Relaxed crystal structures

V4Ga2C3 (P63/mmc), relaxed in r2SCAN:
{"group": "P6_3/mmc", "cell": {"a": 2.919, "c": 27.349}, "sites": [["V", "4f", "1/3", "2/3", 0.045], ["V", "4e", 0, 0, 0.1279], ["Ga", "4f", "1/3", "2/3", 0.2048], ["C", "2a", 0, 0, 0], ["C", "4f", "2/3", "1/3", 0.0897]]}

V4Ge2C3 (P63/mmc), relaxed in r2SCAN:
{"group": "P6_3/mmc", "cell": {"a": 2.967, "c": 26.397}, "sites": [["V", "4f", "1/3", "2/3", 0.0461], ["V", "4e", 0, 0, 0.1306], ["Ge", "4f", "1/3", "2/3", 0.204], ["C", "2a", 0, 0, 0], ["C", "4f", "2/3", "1/3", 0.0913]]}

V6Au3C4 (P-31m), relaxed in r2SCAN:
{"group": "P-31m", "cell": {"a": 5.097, "c": 13.684}, "sites": [["V", "6k", 0.3577, 0, 0.0905], ["V", "2e", 0, 0, 0.2473], ["V", "4h", "1/3", "2/3", 0.2537], ["Au", "6k", 0.3319, 0, 0.4118], ["C", "2c", "1/3", "2/3", 0], ["C", "6k", 0.6693, 0, 0.1753]]}

V9W3Au6C8 (P31m), relaxed in r2SCAN:
{"group": "P31m", "cell": {"a": 5.148, "c": 13.816}, "sites": [["C", "2b", "1/3", "2/3", 0], ["V", "3c", 0.3595, 0, 0.0901], ["C", "3c", 0.6649, 0, 0.1728], ["W", "1a", 0, 0, 0.2488], ["V", "2b", "1/3", "2/3", 0.2519], ["Au", "3c", 0.3351, 0, 0.4112], ["Au", "3c", 0.6718, 0, 0.5822], ["W", "2b", "1/3", "2/3", 0.7438], ["V", "1a", 0, 0, 0.7543], ["C", "3c", 0.3258, 0, 0.8288], ["V", "3c", 0.6388, 0, 0.9104]]}

Nb3V9Au6C8 (P31m), relaxed in r2SCAN:
{"group": "P31m", "cell": {"a": 5.188, "c": 13.917}, "sites": [["C", "2b", "1/3", "2/3", 0], ["V", "3c", 0.3571, 0, 0.0889], ["C", "3c", 0.6628, 0, 0.1706], ["Nb", "1a", 0, 0, 0.2534], ["V", "2b", "1/3", "2/3", 0.2482], ["Au", "3c", 0.3465, 0, 0.4094], ["Au", "3c", 0.6787, 0, 0.5799], ["Nb", "2b", "1/3", "2/3", 0.7389], ["V", "1a", 0, 0, 0.7602], ["C", "3c", 0.3236, 0, 0.8312], ["V", "3c", 0.6339, 0, 0.9111]]}

Nb3V9Au6C8 (P3), relaxed in r2SCAN:
{"group": "P3", "cell": {"a": 5.188, "c": 13.933}, "sites": [["C", "1b", "1/3", "2/3", 0.0001], ["C", "1c", "2/3", "1/3", 0], ["V", "3d", 0.3623, 0, 0.0889], ["C", "3d", 0.6762, 0.0061, 0.1702], ["V", "1a", 0, 0, 0.2413], ["Nb", "1b", "1/3", "2/3", 0.2581], ["V", "1c", "2/3", "1/3", 0.2482], ["Au", "3d", 0.334, 0.0149, 0.4094], ["Au", "3d", 0.673, -0.0038, 0.5803], ["Nb", "1b", "1/3", "2/3", 0.7401], ["Nb", "1c", "2/3", "1/3", 0.7391], ["V", "1a", 0, 0, 0.7591], ["C", "3d", 0.3238, 0.0002, 0.8311], ["V", "3d", 0.6346, 0.0001, 0.911]]}

Nb4V12Au8C11 (P3m1), relaxed in r2SCAN:
{"group": "P3m1", "cell": {"a": 6.002, "c": 13.856}, "sites": [["C", "3d", 0.4949, 0.5051, 0], ["V", "3d", 0.1759, 0.8241, 0.0938], ["Nb", "1c", "2/3", "1/3", 0.085], ["C", "1b", "1/3", "2/3", 0.1782], ["C", "3d", 0.8374, 0.1626, 0.1798], ["V", "1a", 0, 0, 0.2498], ["V", "3d", 0.5003, 0.4997, 0.253], ["Au", "3d", 0.166, 0.834, 0.4076], ["Au", "1c", "2/3", "1/3", 0.4095], ["Au", "3d", 0.8366, 0.1634, 0.5797], ["Au", "1b", "1/3", "2/3", 0.5753], ["Nb", "3d", 0.4986, 0.5014, 0.7414], ["V", "1a", 0, 0, 0.7558], ["C", "3d", 0.162, 0.838, 0.8296], ["C", "1c", "2/3", "1/3", 0.8318], ["V", "3d", 0.8263, 0.1737, 0.9106], ["V", "1b", "1/3", "2/3", 0.9187]]}

Nb5V13Au9C12 (P3m1), relaxed in r2SCAN:
{"group": "P3m1", "cell": {"a": 9.009, "c": 13.915}, "sites": [["C", "6e", 0.3332, 0.0002, 0], ["V", "3d", 0.1192, 0.8808, 0.0889], ["V", "3d", 0.4524, 0.5476, 0.0889], ["V", "3d", 0.7861, 0.2139, 0.0886], ["C", "3d", 0.221, 0.779, 0.1706], ["C", "3d", 0.5542, 0.4458, 0.1703], ["C", "3d", 0.8877, 0.1123, 0.1705], ["Nb", "1a", 0, 0, 0.2531], ["Nb", "1b", "1/3", "2/3", 0.2531], ["Nb", "1c", "2/3", "1/3", 0.2516], ["V", "6e", 0.3333, 0, 0.2479], ["Au", "3d", 0.116, 0.884, 0.4087], ["Au", "3d", 0.4487, 0.5513, 0.4091], ["Au", "3d", 0.7819, 0.2181, 0.4073], ["Au", "3d", 0.2264, 0.7736, 0.58], ["Au", "3d", 0.5598, 0.4402, 0.5784], ["Au", "3d", 0.8906, 0.1094, 0.5769], ["Nb", "6e", 0.3369, 0.0002, 0.7386], ["Nb", "1a", 0, 0, 0.7482], ["V", "1b", "1/3", "2/3", 0.761], ["V", "1c", "2/3", "1/3", 0.7602], ["C", "3d", 0.1105, 0.8895, 0.8318], ["C", "3d", 0.4409, 0.5591, 0.8323], ["C", "3d", 0.7744, 0.2256, 0.8308], ["V", "3d", 0.212, 0.788, 0.9116], ["V", "3d", 0.5446, 0.4554, 0.9115], ["V", "3d", 0.8775, 0.1225, 0.9104]]}

V4AuC3 (P63/mmc), relaxed in r2SCAN:
{"group": "P6_3/mmc", "cell": {"a": 2.919, "c": 23.069}, "sites": [["V", "4f", "1/3", "2/3", 0.0533], ["V", "4e", 0, 0, 0.1511], ["Au", "2c", "1/3", "2/3", 0.25], ["C", "2a", 0, 0, 0], ["C", "4f", "2/3", "1/3", 0.1063]]}

V36Au12C25 (P31m), relaxed in r2SCAN:
{"group": "P31m", "cell": {"a": 5.074, "c": 36.678}, "sites": [["C", "2b", "1/3", "2/3", 0], ["V", "3c", 0.3571, 0, 0.0338], ["C", "3c", 0.6687, 0, 0.0656], ["V", "1a", 0, 0, 0.0925], ["V", "2b", "1/3", "2/3", 0.095], ["Au", "3c", 0.3317, 0, 0.1557], ["V", "1a", 0, 0, 0.2178], ["V", "2b", "1/3", "2/3", 0.2178], ["C", "3c", 0.6665, 0, 0.2458], ["V", "3c", 0.3333, 0, 0.2792], ["C", "1a", 0, 0, 0.3125], ["C", "2b", "1/3", "2/3", 0.3125], ["V", "3c", 0.6667, 0, 0.346], ["C", "3c", 0.3333, 0, 0.3793], ["V", "1a", 0, 0, 0.4075], ["V", "2b", "1/3", "2/3", 0.4072], ["Au", "3c", 0.6664, 0, 0.4679], ["Au", "3c", 0.3316, 0, 0.5339], ["V", "2b", "1/3", "2/3", 0.5931], ["V", "1a", 0, 0, 0.5958], ["C", "3c", 0.6689, 0, 0.6226], ["V", "3c", 0.3572, 0, 0.6544], ["C", "2b", "1/3", "2/3", 0.6882], ["V", "3c", 0.6433, 0, 0.722], ["C", "3c", 0.3318, 0, 0.7538], ["V", "1a", 0, 0, 0.7807], ["V", "2b", "1/3", "2/3", 0.7833], ["Au", "3c", 0.67, 0, 0.8441], ["V", "2b", "1/3", "2/3", 0.9049], ["V", "1a", 0, 0, 0.9075], ["C", "3c", 0.3316, 0, 0.9344], ["V", "3c", 0.6431, 0, 0.9662]]}

V36Au12C25 (C2/m), relaxed in r2SCAN:
{"group": "C2/m", "cell": {"a": 5.082, "b": 8.807, "c": 36.913, "beta": 92.76}, "sites": [["C", "2a", 0, 0, 0], ["V", "4i", 0.3286, 0, 0.035], ["V", "8j", 0.3486, 0.3397, 0.0319], ["C", "4i", 0.6816, 0, 0.0628], ["C", "8j", 0.6842, 0.3352, 0.0632], ["V", "4i", -0.0011, 0, 0.0951], ["V", "8j", 0.0406, 0.32, 0.0939], ["C", "8j", 0.371, 0.3332, 0.1277], ["V", "4i", 0.7401, 0, 0.1615], ["V", "8j", 0.7056, 0.3219, 0.1614], ["C", "4i", 0.0636, 0, 0.193], ["C", "8j", 0.0601, 0.3344, 0.1929], ["V", "4i", 0.404, 0, 0.2197], ["V", "8j", 0.4053, 0.3333, 0.2222], ["Au", "4i", 0.7569, 0, 0.281], ["Au", "8j", 0.7592, 0.334, 0.281], ["Au", "4i", 0.1153, 0, 0.3467], ["Au", "8j", 0.1132, 0.334, 0.3467], ["V", "4i", 0.4678, 0, 0.408], ["V", "8j", 0.4671, 0.3334, 0.4057], ["C", "4i", 0.8081, 0, 0.4348], ["C", "8j", 0.8118, 0.3345, 0.4348], ["V", "4i", 0.1309, 0, 0.4664], ["V", "8j", 0.1667, 0.3213, 0.4663], ["C", "4h", 0, 0.1666, 0.5]]}

V36Au12C25 (Cm), relaxed in r2SCAN:
{"group": "Cm", "cell": {"a": 5.066, "b": 8.767, "c": 37.49, "beta": 91.55}, "sites": [["V", "2a", 0, 0, 0], ["V", "4b", -0.002, 0.3351, -0.0029], ["C", "2a", 0.3355, 0, 0.0266], ["C", "4b", 0.3389, 0.3343, 0.0261], ["V", "2a", 0.6542, 0, 0.0576], ["V", "4b", 0.6897, 0.3217, 0.0572], ["C", "4b", 0.0166, 0.3337, 0.0905], ["V", "2a", 0.3842, 0, 0.125], ["V", "4b", 0.3451, 0.3193, 0.1229], ["C", "2a", 0.6982, 0, 0.1543], ["C", "4b", 0.6981, 0.3359, 0.1543], ["V", "2a", 0.0134, 0, 0.1836], ["V", "4b", 0.0514, 0.3196, 0.1854], ["C", "4b", 0.3783, 0.3338, 0.218], ["V", "2a", 0.7434, 0, 0.2523], ["V", "4b", 0.7053, 0.3197, 0.2506], ["C", "2a", 0.0584, 0, 0.2818], ["C", "4b", 0.0585, 0.3358, 0.2818], ["V", "2a", 0.3735, 0, 0.3112], ["V", "4b", 0.4116, 0.3196, 0.3129], ["C", "4b", 0.7387, 0.3339, 0.3455], ["V", "2a", 0.1041, 0, 0.3798], ["V", "4b", 0.066, 0.3197, 0.3781], ["C", "2a", 0.4191, 0, 0.4093], ["C", "4b", 0.419, 0.3357, 0.4093], ["V", "2a", 0.7338, 0, 0.4387], ["V", "4b", 0.7721, 0.3197, 0.4405], ["C", "4b", 0.1, 0.3339, 0.473], ["V", "2a", 0.4664, 0, 0.5074], ["V", "4b", 0.4261, 0.3191, 0.5058], ["C", "2a", 0.7824, 0, 0.5363], ["C", "4b", 0.7791, 0.3357, 0.5367], ["V", "2a", 0.0997, 0, 0.566], ["V", "4b", 0.1299, 0.3228, 0.5685], ["C", "4b", 0.4634, 0.3344, 0.6014], ["V", "2a", 0.7953, 0, 0.628], ["V", "4b", 0.8052, 0.3377, 0.6293], ["Au", "2a", 0.1492, 0, 0.6872], ["Au", "4b", 0.1419, 0.3359, 0.6873], ["V", "2a", 0.502, 0, 0.7514], ["Au", "4b", 0.4971, 0.3354, 0.7509], ["V", "2a", 0.9032, 0, 0.8133], ["Au", "4b", 0.9035, 0.3377, 0.8132], ["V", "2a", 0.3029, 0, 0.8749], ["Au", "4b", 0.3073, 0.3353, 0.8755], ["Au", "2a", 0.6527, 0, 0.9388], ["Au", "4b", 0.6586, 0.3361, 0.9389]]}
